Relaxed structures from a DFT study of Hf(OiPr)4 adsorbed on Si(100)-(2×1), with one OH and one H on each dimer, and every OH on the same side of the row

They can include metastable forms and reference structures, such as a clean host or a free molecule. Learned potentials proposed many of the starting structures, and made any amorphous part.

A slab (C12H76HfO12Si112), relaxed in r2SCAN+rVV10 with the first 64 atoms held:
213
Lattice="15.3747 0 0 0 15.3747 0 0 0 35" pbc="T T F"
H 1.139 0 5.006
H 2.704 0 5.006
H 4.983 0 5.006
H 6.548 0 5.006
H 8.827 0 5.006
H 10.392 0 5.006
H 12.671 0 5.006
H 14.235 0 5.006
H 1.137 3.844 5
H 2.707 3.844 5
H 4.98 3.844 5
H 6.551 3.844 5
H 8.824 3.844 5
H 10.395 3.844 5
H 12.668 3.844 5
H 14.238 3.844 5
H 1.139 7.687 5.006
H 2.704 7.687 5.006
H 4.983 7.687 5.006
H 6.548 7.687 5.006
H 8.827 7.687 5.006
H 10.392 7.687 5.006
H 12.671 7.687 5.006
H 14.235 7.687 5.006
H 1.137 11.531 5
H 2.707 11.531 5
H 4.98 11.531 5
H 6.551 11.531 5
H 8.824 11.531 5
H 10.395 11.531 5
H 12.668 11.531 5
H 14.238 11.531 5
Si 0 0 5.928
Si 3.844 0 5.928
Si 7.687 0 5.928
Si 11.531 0 5.928
Si 0 3.844 5.928
Si 3.844 3.844 5.928
Si 7.687 3.844 5.928
Si 11.531 3.844 5.928
Si 0 7.687 5.928
Si 3.844 7.687 5.928
Si 7.687 7.687 5.928
Si 11.531 7.687 5.928
Si 0 11.531 5.928
Si 3.844 11.531 5.928
Si 7.687 11.531 5.928
Si 11.531 11.531 5.928
Si 0 1.922 7.287
Si 3.844 1.922 7.287
Si 7.687 1.922 7.287
Si 11.531 1.922 7.287
Si 0 5.766 7.287
Si 3.844 5.766 7.287
Si 7.687 5.766 7.287
Si 11.531 5.766 7.287
Si 0 9.609 7.287
Si 3.844 9.609 7.287
Si 7.687 9.609 7.287
Si 11.531 9.609 7.287
Si 0 13.453 7.287
Si 3.844 13.453 7.287
Si 7.687 13.453 7.287
Si 11.531 13.453 7.287
Si 1.922 1.954 8.644
Si 5.765 1.954 8.642
Si 9.61 1.956 8.645
Si 13.452 1.957 8.649
Si 1.924 5.734 8.644
Si 5.763 5.733 8.642
Si 9.613 5.735 8.646
Si 1.922 9.641 8.644
Si 5.764 9.639 8.641
Si 9.61 9.64 8.644
Si 13.453 9.641 8.645
Si 1.924 13.423 8.643
Si 5.763 13.419 8.637
Si 9.613 13.424 8.643
Si 13.449 5.732 8.65
Si 13.45 13.433 8.651
Si 1.924 0 9.922
Si 9.618 0.002 9.922
Si 13.448 0.012 9.941
Si 1.923 7.687 9.922
Si 5.757 7.686 9.918
Si 9.614 7.688 9.925
Si 13.445 7.689 9.926
Si 5.764 15.371 9.911
Si 1.922 3.844 10.082
Si 5.767 3.844 10.079
Si 9.617 3.845 10.084
Si 13.447 3.841 10.095
Si 1.924 11.532 10.078
Si 5.761 11.529 10.071
Si 9.614 11.531 10.076
Si 13.454 11.534 10.076
Si 7.681 7.663 11.226
Si 15.373 7.665 11.233
Si 7.686 15.349 11.22
Si 0.007 15.368 11.248
Si 3.849 15.359 11.237
Si 11.523 0.017 11.27
Si 3.841 7.677 11.25
Si 11.529 7.683 11.263
Si 0.003 3.833 11.484
Si 3.846 3.838 11.478
Si 7.691 3.836 11.472
Si 11.526 3.831 11.506
Si 0.002 11.532 11.472
Si 3.845 11.524 11.478
Si 7.684 11.525 11.458
Si 11.536 11.529 11.477
Si 0.009 1.814 12.736
Si 3.853 1.812 12.718
Si 7.689 1.8 12.688
Si -0.001 5.854 12.732
Si 3.844 5.855 12.735
Si 7.685 5.854 12.726
Si 11.528 5.86 12.749
Si 3.837 9.507 12.736
Si 7.671 9.499 12.684
Si 11.527 9.519 12.748
Si 15.368 9.501 12.697
Si 0.004 13.546 12.734
Si 3.85 13.542 12.726
Si 7.685 13.535 12.713
Si 11.535 13.547 12.723
Si 11.509 1.825 12.796
Si 5.78 1.207 13.932
Si 1.92 6.475 13.943
Si 5.768 6.476 13.942
Si 9.597 6.498 13.939
Si 1.897 8.897 13.94
Si 5.769 8.899 13.943
Si 9.572 8.916 13.933
Si 13.462 8.901 13.949
Si 9.607 14.143 13.92
Si 1.931 14.161 13.939
Si 5.773 14.159 13.934
Si 13.453 14.162 13.94
Si 1.937 1.211 13.954
Si 9.549 1.18 13.991
Si 13.466 1.215 13.974
Si 13.457 6.478 13.95
H 1.917 5.965 15.349
H 5.773 5.962 15.346
H 1.944 13.633 15.34
H 5.778 13.641 15.337
H 9.599 13.623 15.319
H 13.441 13.615 15.331
H 9.565 6.019 15.352
H 13.471 5.97 15.356
O 9.242 1.714 15.523
O 1.939 1.836 15.497
O 5.752 1.852 15.468
O 13.498 1.852 15.493
O 1.754 9.548 15.473
O 5.733 9.549 15.477
O 13.454 9.546 15.488
O 9.4 9.563 15.463
H 6.622 1.915 15.881
H 2.813 1.986 15.873
H 14.324 9.618 15.895
H 6.595 9.654 15.894
H 10.213 9.79 15.925
H 11.776 3.671 16.002
H 2.568 9.591 15.985
H 11.207 11.815 16.135
H 13.658 1.229 16.233
H 9.916 1.63 16.233
H 10.055 3.879 16.387
H 0.103 15.135 16.442
C 11.066 3.953 16.783
H 8.895 12.453 17.038
H 11.252 4.993 17.059
C 11.54 11.645 17.163
H 12.606 11.869 17.208
H 14.696 12.965 17.316
H 11.421 10.588 17.418
O 13.78 0.087 17.522
C 15.149 15.067 17.489
O 11.029 1.681 17.635
H 13.404 3.028 17.839
H 0.474 1.676 17.948
H 0.946 13.308 17.922
O 11.03 13.884 17.857
C 11.253 3.06 17.993
C 9.26 12.27 18.05
C 15.279 13.63 17.955
C 10.756 12.517 18.126
Hf 12 0.097 18.31
H 1.652 0.402 18.268
C 0.593 0.659 18.321
H 9.033 11.234 18.314
C 12.641 3.235 18.592
H 8.727 12.929 18.736
H 10.499 3.312 18.751
H 12.777 4.263 18.934
H 14.919 13.536 18.985
H 11.096 12.304 19.15
H 0.271 0.618 19.365
H 12.795 2.583 19.458
O 12.174 0.133 20.204
H 12.35 13.18 21.512
H 14.394 14.702 21.459
H 14.183 1.078 21.628
C 12.339 15.33 21.592
H 10.737 13.888 21.699
C 13.807 0.107 21.951
C 11.782 13.976 21.998
H 11.764 0.745 22.095
H 13.952 0.02 23.029
H 11.847 13.837 23.078

The free adsorbate (C12H28HfO4), relaxed in r2SCAN+rVV10:
45
C12H28HfO4
Hf 0 0.155 -0.152
C 0.522 -3.595 -1.17
C -0.772 -2.818 -1.355
C -1.917 -3.416 -0.555
O -0.581 -1.48 -0.975
H 0.408 -4.629 -1.502
H 0.805 -3.599 -0.114
H 1.329 -3.133 -1.74
H -1.043 -2.827 -2.421
H -1.664 -3.42 0.509
H -2.117 -4.442 -0.867
H -2.825 -2.827 -0.691
C -3.05 -0.239 2.357
C -1.622 0.145 2.71
C -0.93 -0.927 3.536
O -0.892 0.38 1.533
H -3.515 0.541 1.752
H -3.65 -0.386 3.257
H -3.05 -1.169 1.782
H -1.636 1.082 3.284
H 0.099 -0.637 3.751
H -0.915 -1.869 2.981
H -1.451 -1.091 4.481
C -2.234 3.18 -1.066
C -0.931 2.852 -1.777
C 0.119 3.933 -1.571
O -0.435 1.621 -1.318
H -2.058 3.271 0.009
H -2.966 2.388 -1.228
H -2.654 4.12 -1.431
H -1.128 2.751 -2.853
H 0.322 4.054 -0.504
H 1.049 3.659 -2.07
H -0.223 4.89 -1.97
C 3.599 1.587 -0.615
C 3.286 0.278 0.09
C 3.918 -0.914 -0.611
O 1.895 0.097 0.164
H 3.126 2.422 -0.097
H 3.218 1.557 -1.639
H 4.676 1.764 -0.65
H 3.671 0.327 1.119
H 3.656 -1.84 -0.097
H 5.005 -0.822 -0.632
H 3.554 -0.975 -1.64
